Relaxed structures from a DFT study of CF2C(O)CHC(CF2)O adsorbed on Cu(111)

They can include metastable forms and reference structures, such as a clean host or a free molecule. Learned potentials proposed many of the starting structures, and made any amorphous part.

A slab (C5Cu100F4HO2), relaxed in rev-vdW-DF2 with the first 50 atoms held:
112
Lattice="12.7551 0 0 -6.3776 11.0463 0 0 0 22.5" pbc="T T F"
Cu 1.275 0.736 6
Cu 3.826 0.736 6
Cu 6.378 0.736 6
Cu 8.929 0.736 6
Cu 11.48 0.736 6
Cu 0 2.946 6
Cu 2.551 2.946 6
Cu 5.102 2.946 6
Cu 7.653 2.946 6
Cu 10.204 2.946 6
Cu -1.276 5.155 6
Cu 1.275 5.155 6
Cu 3.826 5.155 6
Cu 6.378 5.155 6
Cu 8.929 5.155 6
Cu -2.551 7.364 6
Cu 0 7.364 6
Cu 2.551 7.364 6
Cu 5.102 7.364 6
Cu 7.653 7.364 6
Cu -3.827 9.573 6
Cu -1.276 9.573 6
Cu 1.275 9.573 6
Cu 3.826 9.573 6
Cu 6.378 9.573 6
Cu 0 0 8.083
Cu 2.551 0 8.083
Cu 5.102 0 8.083
Cu 7.653 0 8.083
Cu 10.204 0 8.083
Cu -1.276 2.209 8.083
Cu 1.276 2.209 8.083
Cu 3.826 2.209 8.083
Cu 6.378 2.209 8.083
Cu 8.929 2.209 8.083
Cu -2.551 4.418 8.083
Cu 0 4.418 8.083
Cu 2.551 4.418 8.083
Cu 5.102 4.418 8.083
Cu 7.653 4.418 8.083
Cu -3.827 6.628 8.083
Cu -1.276 6.628 8.083
Cu 1.275 6.628 8.083
Cu 3.826 6.628 8.083
Cu 6.378 6.628 8.083
Cu -5.102 8.837 8.083
Cu -2.551 8.837 8.083
Cu 0 8.837 8.083
Cu 2.551 8.837 8.083
Cu 5.102 8.837 8.083
Cu 5.102 1.475 10.132
Cu 7.652 1.478 10.141
Cu 10.203 1.474 10.143
Cu -1.284 3.685 10.146
Cu 1.271 3.682 10.144
Cu 3.824 3.679 10.142
Cu 6.38 3.68 10.135
Cu 8.925 3.688 10.141
Cu -0.009 5.896 10.146
Cu 2.546 5.895 10.144
Cu 5.099 5.892 10.139
Cu 1.265 8.108 10.146
Cu 3.819 8.106 10.14
Cu -0.004 10.315 10.134
Cu 2.544 10.321 10.137
Cu 0.009 1.463 10.165
Cu 2.536 1.467 10.155
Cu -2.562 5.914 10.165
Cu 7.648 5.906 10.157
Cu -3.835 8.104 10.231
Cu -1.296 8.099 10.158
Cu 6.385 8.113 10.181
Cu -5.11 10.313 10.232
Cu -2.575 10.303 10.157
Cu 5.106 10.308 10.161
Cu 8.914 0.745 12.209
Cu 3.869 0.78 12.171
Cu 6.388 0.752 12.206
Cu 11.44 0.762 12.196
Cu 5.103 2.947 12.201
Cu 7.645 2.941 12.207
Cu 10.19 2.947 12.207
Cu -0.019 2.979 12.201
Cu 2.563 2.995 12.197
Cu -1.265 5.14 12.203
Cu 6.332 5.107 12.187
Cu 8.92 5.119 12.186
Cu 1.27 5.163 12.209
Cu 3.807 5.151 12.208
Cu 5.023 7.326 12.188
Cu 7.555 7.284 12.244
Cu 0.034 7.363 12.202
Cu 2.529 7.363 12.21
Cu 6.252 9.537 12.244
Cu -1.228 9.604 12.175
Cu 1.267 9.586 12.206
Cu 3.756 9.573 12.191
Cu 1.295 0.854 12.308
Cu -2.461 7.336 12.311
Cu -3.756 9.628 12.271
O 7.803 7.312 14.222
O 6.394 9.787 14.216
C 1.304 0.726 14.344
C -2.587 7.41 14.347
C -3.939 8.073 14.388
C -3.972 9.51 14.436
C -5.191 10.271 14.384
H -3.079 10.019 14.803
F 2.451 1.205 14.935
F -1.593 8.15 14.945
F 0.255 1.345 14.96
F -2.589 6.187 14.951

A slab (C5Cu100F4HO2), relaxed in rev-vdW-DF2 with the first 50 atoms held:
112
Lattice="12.7551 0 0 -6.3776 11.0463 0 0 0 22.5" pbc="T T F"
Cu 1.275 0.736 6
Cu 3.826 0.736 6
Cu 6.378 0.736 6
Cu 8.929 0.736 6
Cu 11.48 0.736 6
Cu 0 2.946 6
Cu 2.551 2.946 6
Cu 5.102 2.946 6
Cu 7.653 2.946 6
Cu 10.204 2.946 6
Cu -1.276 5.155 6
Cu 1.275 5.155 6
Cu 3.826 5.155 6
Cu 6.378 5.155 6
Cu 8.929 5.155 6
Cu -2.551 7.364 6
Cu 0 7.364 6
Cu 2.551 7.364 6
Cu 5.102 7.364 6
Cu 7.653 7.364 6
Cu -3.827 9.573 6
Cu -1.276 9.573 6
Cu 1.275 9.573 6
Cu 3.826 9.573 6
Cu 6.378 9.573 6
Cu 0 0 8.083
Cu 2.551 0 8.083
Cu 5.102 0 8.083
Cu 7.653 0 8.083
Cu 10.204 0 8.083
Cu -1.276 2.209 8.083
Cu 1.276 2.209 8.083
Cu 3.826 2.209 8.083
Cu 6.378 2.209 8.083
Cu 8.929 2.209 8.083
Cu -2.551 4.418 8.083
Cu 0 4.418 8.083
Cu 2.551 4.418 8.083
Cu 5.102 4.418 8.083
Cu 7.653 4.418 8.083
Cu -3.827 6.628 8.083
Cu -1.276 6.628 8.083
Cu 1.275 6.628 8.083
Cu 3.826 6.628 8.083
Cu 6.378 6.628 8.083
Cu -5.102 8.837 8.083
Cu -2.551 8.837 8.083
Cu 0 8.837 8.083
Cu 2.551 8.837 8.083
Cu 5.102 8.837 8.083
Cu -0.013 1.477 10.148
Cu 2.538 1.478 10.141
Cu -1.271 3.687 10.135
Cu 1.279 3.687 10.145
Cu -0.003 5.895 10.139
Cu 2.545 5.89 10.137
Cu -3.831 8.099 10.143
Cu -1.278 8.097 10.133
Cu 1.269 8.107 10.14
Cu 3.812 8.099 10.139
Cu 6.37 8.098 10.146
Cu -5.113 10.313 10.146
Cu -2.559 10.313 10.136
Cu 5.089 10.314 10.147
Cu 5.104 1.482 10.164
Cu 7.652 1.469 10.191
Cu 10.173 1.465 10.173
Cu 3.844 3.674 10.169
Cu 6.397 3.675 10.208
Cu 8.938 3.709 10.159
Cu -2.565 5.888 10.156
Cu 5.109 5.88 10.162
Cu 7.644 5.88 10.194
Cu -0.007 10.33 10.16
Cu 2.544 10.317 10.153
Cu 1.255 0.739 12.211
Cu 3.757 0.721 12.184
Cu 6.279 0.685 12.23
Cu 11.496 0.728 12.209
Cu 0.017 2.949 12.213
Cu 2.533 2.943 12.213
Cu 7.811 2.949 12.19
Cu 10.289 2.955 12.174
Cu -1.25 5.167 12.198
Cu 1.261 5.157 12.212
Cu 3.762 5.16 12.197
Cu -2.535 7.403 12.19
Cu -0.01 7.36 12.201
Cu 2.532 7.357 12.203
Cu 5.07 7.384 12.197
Cu 7.625 7.42 12.192
Cu 1.251 9.529 12.189
Cu 3.836 9.543 12.202
Cu -3.848 9.583 12.202
Cu -1.313 9.553 12.185
Cu 6.364 9.585 12.211
Cu 8.957 0.638 12.315
Cu 5.072 2.937 12.262
Cu 6.279 5.187 12.254
Cu 8.974 5.272 12.312
O 6.281 1.558 14.075
O 6.35 4.591 14.184
C 8.46 0.57 14.295
C 7.528 1.762 14.338
C 8.581 5.454 14.312
C 7.587 4.322 14.381
C 8.167 3.022 14.477
F 8.037 6.645 14.736
F 1.454 10.469 14.73
H 9.219 2.991 14.764
F 9.567 0.725 15.091
F 9.701 5.248 15.077

A slab (C5Cu100F4HO2), relaxed in rev-vdW-DF2 with the first 50 atoms held:
112
Lattice="12.7551 0 0 -6.3776 11.0463 0 0 0 22.5" pbc="T T F"
Cu 1.275 0.736 6
Cu 3.826 0.736 6
Cu 6.378 0.736 6
Cu 8.929 0.736 6
Cu 11.48 0.736 6
Cu 0 2.946 6
Cu 2.551 2.946 6
Cu 5.102 2.946 6
Cu 7.653 2.946 6
Cu 10.204 2.946 6
Cu -1.276 5.155 6
Cu 1.275 5.155 6
Cu 3.826 5.155 6
Cu 6.378 5.155 6
Cu 8.929 5.155 6
Cu -2.551 7.364 6
Cu 0 7.364 6
Cu 2.551 7.364 6
Cu 5.102 7.364 6
Cu 7.653 7.364 6
Cu -3.827 9.573 6
Cu -1.276 9.573 6
Cu 1.275 9.573 6
Cu 3.826 9.573 6
Cu 6.378 9.573 6
Cu 0 0 8.083
Cu 2.551 0 8.083
Cu 5.102 0 8.083
Cu 7.653 0 8.083
Cu 10.204 0 8.083
Cu -1.276 2.209 8.083
Cu 1.276 2.209 8.083
Cu 3.826 2.209 8.083
Cu 6.378 2.209 8.083
Cu 8.929 2.209 8.083
Cu -2.551 4.418 8.083
Cu 0 4.418 8.083
Cu 2.551 4.418 8.083
Cu 5.102 4.418 8.083
Cu 7.653 4.418 8.083
Cu -3.827 6.628 8.083
Cu -1.276 6.628 8.083
Cu 1.275 6.628 8.083
Cu 3.826 6.628 8.083
Cu 6.378 6.628 8.083
Cu -5.102 8.837 8.083
Cu -2.551 8.837 8.083
Cu 0 8.837 8.083
Cu 2.551 8.837 8.083
Cu 5.102 8.837 8.083
Cu -0.007 1.473 10.141
Cu 2.549 1.473 10.143
Cu -1.273 3.681 10.135
Cu 1.27 3.68 10.141
Cu 3.813 3.683 10.137
Cu 6.369 3.686 10.14
Cu 8.926 3.684 10.138
Cu -2.55 5.895 10.142
Cu -0.002 5.89 10.132
Cu 2.544 5.893 10.134
Cu 5.09 5.896 10.145
Cu 7.647 5.894 10.144
Cu -3.83 8.104 10.144
Cu 6.368 8.106 10.146
Cu -5.109 10.316 10.146
Cu 5.105 1.47 10.16
Cu 7.645 1.461 10.18
Cu 10.188 1.47 10.157
Cu -1.278 8.116 10.154
Cu 1.269 8.125 10.158
Cu 3.817 8.12 10.159
Cu -2.539 10.307 10.165
Cu -0.008 10.315 10.232
Cu 2.542 10.316 10.23
Cu 5.076 10.307 10.165
Cu 1.267 0.748 12.207
Cu 3.784 0.758 12.196
Cu 11.506 0.762 12.187
Cu 6.347 0.864 12.243
Cu 8.948 0.862 12.243
Cu 0 2.955 12.207
Cu 2.535 2.954 12.209
Cu 5.067 3.008 12.191
Cu 7.646 3.033 12.188
Cu 10.222 3.008 12.187
Cu 1.266 5.138 12.206
Cu -1.277 5.153 12.201
Cu 3.811 5.156 12.206
Cu 6.367 5.175 12.21
Cu 8.921 5.174 12.208
Cu -2.589 7.329 12.196
Cu -0.017 7.305 12.17
Cu 2.547 7.309 12.176
Cu 5.119 7.337 12.201
Cu 7.642 7.365 12.209
Cu -3.866 9.573 12.201
Cu 6.394 9.572 12.202
Cu -1.371 9.495 12.305
Cu 1.261 9.486 12.274
Cu 3.892 9.512 12.31
O 6.173 0.609 14.211
O 9.022 0.637 14.221
C -1.269 9.543 14.342
C 3.749 9.588 14.344
C 1.238 9.731 14.438
C -0.033 10.4 14.383
C 2.497 10.425 14.387
H 1.246 8.704 14.806
F -1.108 8.31 14.932
F 3.609 8.356 14.941
F -2.335 10.137 14.954
F 4.805 10.204 14.952

A slab (C5Cu100F4HO2), relaxed in rev-vdW-DF2 with the first 50 atoms held:
112
Lattice="12.7551 0 0 -6.3776 11.0463 0 0 0 22.5" pbc="T T F"
Cu 1.275 0.736 6
Cu 3.826 0.736 6
Cu 6.378 0.736 6
Cu 8.929 0.736 6
Cu 11.48 0.736 6
Cu 0 2.946 6
Cu 2.551 2.946 6
Cu 5.102 2.946 6
Cu 7.653 2.946 6
Cu 10.204 2.946 6
Cu -1.276 5.155 6
Cu 1.275 5.155 6
Cu 3.826 5.155 6
Cu 6.378 5.155 6
Cu 8.929 5.155 6
Cu -2.551 7.364 6
Cu 0 7.364 6
Cu 2.551 7.364 6
Cu 5.102 7.364 6
Cu 7.653 7.364 6
Cu -3.827 9.573 6
Cu -1.276 9.573 6
Cu 1.275 9.573 6
Cu 3.826 9.573 6
Cu 6.378 9.573 6
Cu 0 0 8.083
Cu 2.551 0 8.083
Cu 5.102 0 8.083
Cu 7.653 0 8.083
Cu 10.204 0 8.083
Cu -1.276 2.209 8.083
Cu 1.276 2.209 8.083
Cu 3.826 2.209 8.083
Cu 6.378 2.209 8.083
Cu 8.929 2.209 8.083
Cu -2.551 4.418 8.083
Cu 0 4.418 8.083
Cu 2.551 4.418 8.083
Cu 5.102 4.418 8.083
Cu 7.653 4.418 8.083
Cu -3.827 6.628 8.083
Cu -1.276 6.628 8.083
Cu 1.275 6.628 8.083
Cu 3.826 6.628 8.083
Cu 6.378 6.628 8.083
Cu -5.102 8.837 8.083
Cu -2.551 8.837 8.083
Cu 0 8.837 8.083
Cu 2.551 8.837 8.083
Cu 5.102 8.837 8.083
Cu -0.008 1.478 10.146
Cu 2.548 1.476 10.144
Cu 5.101 1.478 10.141
Cu 1.267 3.689 10.144
Cu 3.823 3.688 10.139
Cu -0.005 5.895 10.136
Cu 2.549 5.9 10.141
Cu -1.279 8.101 10.135
Cu 1.271 8.104 10.139
Cu 3.825 8.1 10.142
Cu -5.105 10.313 10.143
Cu -2.551 10.31 10.139
Cu 0 10.307 10.135
Cu 2.545 10.314 10.14
Cu 5.091 10.315 10.141
Cu 7.645 1.484 10.152
Cu 10.195 1.492 10.162
Cu -1.295 3.68 10.158
Cu 6.385 3.699 10.182
Cu 8.921 3.678 10.219
Cu -2.577 5.883 10.16
Cu 5.108 5.89 10.159
Cu 7.643 5.889 10.232
Cu -3.842 8.094 10.164
Cu 6.388 8.091 10.174
Cu 1.274 0.748 12.211
Cu 3.81 0.736 12.208
Cu 6.333 0.686 12.187
Cu 8.919 0.7 12.184
Cu 11.493 0.721 12.202
Cu 0.039 2.946 12.2
Cu 2.534 2.947 12.209
Cu 5.033 2.917 12.192
Cu 7.561 2.859 12.228
Cu 3.768 5.15 12.193
Cu -1.236 5.185 12.177
Cu 1.269 5.167 12.204
Cu -2.516 7.4 12.182
Cu 0.006 7.378 12.208
Cu 2.529 7.374 12.203
Cu 5.056 7.402 12.192
Cu -3.813 9.628 12.192
Cu -1.279 9.573 12.203
Cu 1.264 9.567 12.206
Cu 3.811 9.58 12.202
Cu 6.358 9.617 12.195
Cu 10.303 2.908 12.306
Cu 6.263 5.135 12.302
Cu 8.983 5.173 12.258
Cu 7.667 7.481 12.277
O 7.807 2.929 14.199
C 10.171 2.993 14.336
C 6.249 5.518 14.314
O 7.858 7.257 14.288
C 8.824 3.676 14.396
C 8.812 5.106 14.445
C 7.671 5.992 14.396
F 5.38 6.555 14.628
H -3.021 5.604 14.756
F 10.146 1.77 14.946
F -1.581 3.715 14.942
F 5.91 4.498 15.135
